Relaxed structures: Al0.5Ga0.5As0.125P0.875/Al0.8125Ga0.1875As on GaAs(001)

Each layer is strained to the substrate's lattice, and an alloy is one quasirandom cell.

Bulk Al0.5Ga0.5As0.125P0.875, strained in its (001) plane (8 Al, 2 As, 8 Ga and 14 P atoms), relaxed in r2SCAN+rVV10:
32
Lattice="7.9917 0 0 0 7.9917 0 0 0 10.6123" pbc="T T T"
Ga 4.036 0.001 0.63
Al 7.948 0.045 0.659
Al 3.998 3.992 0.664
Al 7.99 3.952 0.696
As 2.004 0.007 2.001
P 5.986 0.008 2.006
P 2.005 3.987 1.998
P 5.987 3.988 2.002
Al 5.986 2 3.331
Al 5.994 5.992 3.317
Al 2.005 2.04 3.367
Ga 1.999 5.953 3.351
P 4.001 5.986 4.65
P 4.003 2.005 4.652
P 7.984 2.004 4.656
P 7.986 5.988 4.654
Ga 3.994 0.003 5.959
Ga 4 3.992 5.971
Al 7.986 3.999 5.981
Ga 0.002 7.988 5.972
P 2.007 0.005 7.284
P 5.985 0.004 7.284
P 2.007 3.992 7.284
P 5.984 3.992 7.284
Ga 2.005 1.996 8.616
Al 5.987 2.004 8.607
Ga 2.044 5.996 8.589
Ga 5.951 5.99 8.577
P 4.002 2.003 9.937
P 7.985 2.006 9.931
P 4.005 5.988 9.942
As 7.986 5.987 9.943

A superlattice of the two layers (33 Al, 27 As, 15 Ga and 21 P atoms), relaxed in r2SCAN:
96
Lattice="7.9917 0 0 0 7.9917 0 0 0 32.9472" pbc="T T T"
Ga 4.043 7.989 0.635
Al 7.942 7.99 0.633
Al 4.002 3.998 0.683
Al 7.987 3.998 0.675
As 1.995 -0.001 1.991
P 1.995 3.997 1.996
P 5.997 3.998 2.005
P 5.996 7.991 2.004
Al 5.997 1.999 3.322
Al 5.995 5.994 3.326
Al 1.995 2.038 3.354
Ga 1.998 5.955 3.358
P 4.002 2.005 4.633
P 7.985 2.004 4.658
P 4.001 5.987 4.653
P 7.986 5.988 4.661
Ga 3.994 0.008 5.955
Ga 4.001 3.988 5.966
Al 7.986 3.997 5.983
Ga 0.001 7.99 5.975
P 2.008 0.007 7.285
P 5.984 0.006 7.286
P 2.008 3.99 7.284
P 5.984 3.99 7.285
Ga 2.005 1.997 8.619
Al 5.987 2.003 8.611
Ga 2.045 5.996 8.589
Ga 5.949 5.989 8.578
P 4.002 2.003 9.94
P 7.985 2.005 9.936
P 4.004 5.988 9.944
As 7.987 5.988 9.947
Ga 4.037 0.001 11.246
Al 7.948 0.046 11.278
Al 3.997 3.991 11.277
Al 7.99 3.951 11.311
As 2.006 0.01 12.622
P 5.985 0.008 12.625
P 2.007 3.984 12.612
P 5.985 3.986 12.614
Al 5.981 2.003 13.948
Al 5.991 5.987 13.93
Al 2.011 2.044 13.99
Ga 2 5.947 13.965
P 4.006 2.007 15.292
P 7.981 2.004 15.272
P 4.004 5.983 15.271
P 7.982 5.986 15.268
Ga 4.006 4.002 16.611
Al 7.982 3.998 16.593
Al 0.001 7.989 16.583
Al 3.994 7.985 16.59
As 1.991 3.997 18.009
As 6 3.995 18.027
As 1.996 7.99 18.003
As 5.994 7.99 18.003
Al 1.998 1.997 19.421
Al 5.993 1.992 19.431
Al 1.996 5.994 19.421
Ga 5.993 5.996 19.433
As 0.001 1.996 20.842
As 3.993 1.992 20.841
As 0.005 5.995 20.848
As 3.99 6 20.845
Al 0 0.001 22.264
Al 3.997 0.002 22.268
Ga 3.997 3.996 22.258
Al 7.99 3.994 22.257
As 1.999 -0.001 23.681
As 5.994 0.001 23.683
As 1.994 3.996 23.68
As 5.996 3.996 23.681
Al 1.999 1.998 25.098
Al 5.993 2 25.1
Al 1.999 5.993 25.097
Al 5.993 5.993 25.099
As 0.001 1.998 26.516
As 3.995 1.993 26.517
As 0.002 5.995 26.515
As 3.995 5.999 26.514
Al 0.001 -0.001 27.938
Al 0.006 3.998 27.929
Ga 3.993 3.997 27.932
Al 3.995 7.99 27.943
As 5.997 3.992 29.338
As 1.997 0.001 29.359
As 5.994 0.003 29.356
As 1.997 3.996 29.36
Al 2 1.997 30.779
Al 5.992 2.007 30.767
Al 1.997 5.996 30.776
Ga 5.993 5.984 30.764
As 4.003 2.013 32.189
As 7.984 2.01 32.187
As 4.001 5.98 32.187
As 7.986 5.983 32.187
